Relaxed structures: R-3m GeSb2Te4(0001) on P21/c Ba2TiO4(001)

6 cells of GeSb2Te4(0001) on 2 of Ba2TiO4(001), with [10-10] along [010]; the film is strained by +3.7% and −4.6% in the plane and +0.8% along its normal. The learned potential PET-MAD placed the film on the substrate, for up to three pairs of terminations. DFT then relaxed up to 6 Å on each side of the interface, with the rest of the substrate held and the rest of the film rigid, and the same atoms of each slab alone.

The interface (32 Ba, 12 Ge, 64 O, 24 Sb, 48 Te and 16 Ti atoms), relaxed in r2SCAN+rVV10:
196
Lattice="0 7.6536 0 -12.191 0 0 0 0 60.48" pbc="T T F"
Ba -12.12 3.525 6.674
Ba -6.025 3.525 6.674
O -7.677 1.7 7.082
O -1.581 1.7 7.082
O -10.683 1.336 7.194
O -4.588 1.336 7.194
O -9.591 3.996 7.693
O -3.496 3.996 7.693
Ti -9.234 2.198 7.814
Ti -3.138 2.198 7.814
O -6.742 5.918 7.759
O -0.647 5.918 7.759
Ba -9.338 6.546 7.885
Ba -3.242 6.546 7.885
Ba -6.311 1.068 9.351
Ba -0.216 1.068 9.351
O -12.187 3.618 9.356
O -6.091 3.618 9.356
Ti -6.415 5.392 9.442
Ti -0.319 5.392 9.442
O -9.06 1.499 9.512
O -2.964 1.499 9.512
O -11.006 6.275 10.01
O -4.91 6.275 10.01
O -7.853 5.856 10.472
O -1.757 5.856 10.472
Ba -9.692 3.822 10.737
Ba -3.596 3.822 10.737
Ba -9.459 0.004 11.81
Ba -3.363 0.004 11.81
O -11.251 2.032 11.932
O -5.156 2.032 11.932
O -8.1 2.486 12.437
O -2.005 2.486 12.437
Ti -6.568 1.687 13.023
Ti -0.472 1.687 13.023
Ba -6.735 5.032 13.097
Ba -0.639 5.032 13.097
O -10.148 5.209 13.118
O -4.052 5.209 13.118
O -6.846 7.57 13.179
O -0.75 7.57 13.179
O -9.563 0.083 14.6
O -3.468 0.083 14.6
O -6.261 2.444 14.661
O -0.166 2.444 14.661
Ba -9.674 2.622 14.682
Ba -3.579 2.622 14.682
Ti -9.841 5.966 14.756
Ti -3.746 5.966 14.756
O -8.309 5.168 15.343
O -2.213 5.168 15.343
O -11.253 5.622 15.848
O -5.158 5.622 15.848
Ba -6.951 7.65 15.97
Ba -0.855 7.65 15.97
Ba -6.724 3.823 17.049
Ba -0.628 3.823 17.049
O -8.517 1.795 17.171
O -2.421 1.795 17.171
O -11.461 1.341 17.676
O -5.365 1.341 17.676
Ti -9.928 2.139 18.262
Ti -3.833 2.139 18.262
Ba -10.095 6.448 18.336
Ba -4 6.448 18.336
O -10.206 3.91 18.419
O -4.111 3.91 18.419
O -7.413 6.271 18.357
O -1.317 6.271 18.357
O -6.828 3.744 19.839
O -0.733 3.744 19.839
Ba -6.939 1.205 19.922
Ba -0.844 1.205 19.922
O -9.622 1.383 19.901
O -3.527 1.383 19.901
Ti -7.106 5.514 19.995
Ti -1.011 5.514 19.995
O -11.67 6.312 20.582
O -5.574 6.312 20.582
O -8.518 5.859 21.087
O -2.423 5.859 21.087
Ba -10.311 3.83 21.209
Ba -4.216 3.83 21.209
Ba -3.989 -0.001 22.286
Ba -10.089 7.641 22.28
O -11.899 2.025 22.472
O -5.79 2.08 22.555
O -8.754 2.466 22.98
O -2.664 2.488 22.992
Ti -7.245 1.595 23.542
Ti -1.143 1.623 23.52
O -4.576 5.307 23.546
Ba -7.356 4.908 23.638
O -10.755 5.295 23.55
O -7.522 7.466 23.612
Ba -1.3 4.936 23.707
O -1.479 7.507 23.653
Ba -10.384 2.724 25.121
Ba -4.356 2.734 25.125
O -6.956 2.127 25.23
O -0.797 2.19 25.191
Ti -10.545 6.02 25.227
Ti -4.428 6.017 25.235
O -10.146 0.152 25.25
O -4.126 0.167 25.295
O -9.076 5.149 25.825
O -2.968 5.203 25.887
O -5.979 5.476 25.984
O -12.088 5.604 26.038
Ba -7.62 7.385 26.271
Ba -1.539 7.521 26.295
Te -5.376 5.527 29.024
Te -11.486 1.668 29.098
Te -3.378 1.69 29.123
Te -1.321 5.414 29.121
Te -9.479 5.528 29.063
Te -7.417 1.79 29.192
Sb -1.328 2.923 30.846
Sb -11.49 6.778 30.777
Sb -7.42 6.831 30.779
Sb -3.366 6.751 30.775
Sb -9.477 3.02 30.886
Sb -5.377 3.07 30.888
Te -9.454 0.575 32.837
Te -7.43 4.378 32.815
Te -5.392 0.579 32.852
Te -1.33 0.569 32.884
Te -11.498 4.388 32.859
Te -3.347 4.387 32.853
Ge -11.488 1.925 34.535
Ge -7.424 1.925 34.535
Ge -3.36 1.925 34.535
Ge -9.456 5.752 34.535
Ge -5.392 5.752 34.535
Ge -1.328 5.752 34.535
Te -9.456 3.215 36.234
Te -5.393 3.215 36.234
Te -1.329 3.215 36.234
Te -11.488 7.042 36.234
Te -7.424 7.042 36.234
Te -3.361 7.042 36.234
Sb -9.454 0.701 38.257
Sb -5.391 0.701 38.257
Sb -1.327 0.701 38.257
Sb -11.486 4.528 38.257
Sb -7.422 4.528 38.257
Sb -3.359 4.528 38.257
Te -11.486 2.005 39.96
Te -7.423 2.005 39.96
Te -3.359 2.005 39.96
Te -9.454 5.832 39.96
Te -5.391 5.832 39.96
Te -1.327 5.832 39.96
Te -9.457 3.107 42.968
Te -5.394 3.107 42.968
Te -1.33 3.107 42.968
Te -11.489 6.934 42.968
Te -7.425 6.934 42.968
Te -3.362 6.934 42.968
Sb -9.456 0.591 44.672
Sb -5.392 0.591 44.672
Sb -1.329 0.591 44.672
Sb -11.488 4.417 44.672
Sb -7.424 4.417 44.672
Sb -3.36 4.417 44.672
Te -11.488 1.898 46.698
Te -7.425 1.898 46.698
Te -3.361 1.898 46.698
Te -9.457 5.725 46.698
Te -5.393 5.725 46.698
Te -1.329 5.725 46.698
Ge -9.456 3.201 48.394
Ge -5.392 3.201 48.394
Ge -1.328 3.201 48.394
Ge -11.488 7.028 48.394
Ge -7.424 7.028 48.394
Ge -3.36 7.028 48.394
Te -9.456 0.75 50.054
Te -5.392 0.75 50.054
Te -1.328 0.75 50.054
Te -11.487 4.577 50.054
Te -7.424 4.577 50.054
Te -3.36 4.577 50.054
Sb -11.481 2.118 52.079
Sb -7.417 2.118 52.079
Sb -3.353 2.118 52.079
Sb -9.449 5.945 52.079
Sb -5.385 5.945 52.079
Sb -1.322 5.945 52.079
Te -9.453 3.445 53.782
Te -5.389 3.445 53.782
Te -1.325 3.445 53.782
Te -11.485 7.272 53.782
Te -7.421 7.272 53.782
Te -3.357 7.272 53.782

The strained slab of R-3m GeSb2Te4(0001) alone (12 Ge, 24 Sb and 48 Te atoms), relaxed in r2SCAN+rVV10:
84
Lattice="0 7.6536 0 -12.191 0 0 0 0 38.4" pbc="T T F"
Te -11.484 1.752 6.862
Te -7.419 1.753 6.863
Te -3.355 1.753 6.862
Te -9.453 5.58 6.865
Te -5.386 5.58 6.864
Te -1.324 5.579 6.862
Sb -9.452 3.066 8.566
Sb -5.386 3.067 8.567
Sb -1.324 3.066 8.566
Sb -11.484 6.894 8.566
Sb -7.419 6.894 8.566
Sb -3.354 6.895 8.566
Te -9.452 0.619 10.584
Te -5.388 0.619 10.585
Te -1.324 0.62 10.585
Te -11.484 4.446 10.584
Te -7.42 4.446 10.584
Te -3.356 4.447 10.584
Ge -11.483 1.987 12.27
Ge -7.419 1.987 12.27
Ge -3.356 1.987 12.27
Ge -9.451 5.814 12.27
Ge -5.388 5.814 12.27
Ge -1.324 5.814 12.27
Te -9.452 3.276 13.968
Te -5.388 3.276 13.968
Te -1.324 3.276 13.968
Te -11.484 7.103 13.968
Te -7.42 7.103 13.968
Te -3.356 7.103 13.968
Sb -9.45 0.763 15.991
Sb -5.386 0.763 15.991
Sb -1.322 0.763 15.991
Sb -11.482 4.59 15.991
Sb -7.418 4.59 15.991
Sb -3.354 4.59 15.991
Te -11.482 2.067 17.694
Te -7.418 2.067 17.694
Te -3.354 2.067 17.694
Te -9.45 5.894 17.694
Te -5.386 5.894 17.694
Te -1.323 5.894 17.694
Te -9.453 3.168 20.702
Te -5.389 3.168 20.702
Te -1.325 3.168 20.702
Te -11.485 6.995 20.702
Te -7.421 6.995 20.702
Te -3.357 6.995 20.702
Sb -9.451 0.652 22.407
Sb -5.388 0.652 22.407
Sb -1.324 0.652 22.407
Sb -11.483 4.479 22.407
Sb -7.42 4.479 22.407
Sb -3.356 4.479 22.407
Te -11.484 1.959 24.432
Te -7.42 1.959 24.432
Te -3.356 1.959 24.432
Te -9.452 5.786 24.432
Te -5.388 5.786 24.432
Te -1.325 5.786 24.432
Ge -9.451 3.262 26.128
Ge -5.388 3.262 26.128
Ge -1.324 3.262 26.128
Ge -11.483 7.089 26.128
Ge -7.419 7.089 26.128
Ge -3.356 7.089 26.128
Te -9.451 0.812 27.788
Te -5.387 0.812 27.788
Te -1.324 0.812 27.788
Te -11.483 4.639 27.788
Te -7.419 4.639 27.788
Te -3.356 4.639 27.788
Sb -11.476 2.18 29.814
Sb -7.413 2.18 29.814
Sb -3.349 2.18 29.814
Sb -9.444 6.006 29.814
Sb -5.381 6.006 29.814
Sb -1.317 6.006 29.814
Te -9.448 3.507 31.516
Te -5.385 3.507 31.516
Te -1.321 3.507 31.516
Te -11.48 7.334 31.516
Te -7.416 7.334 31.516
Te -3.353 7.334 31.516
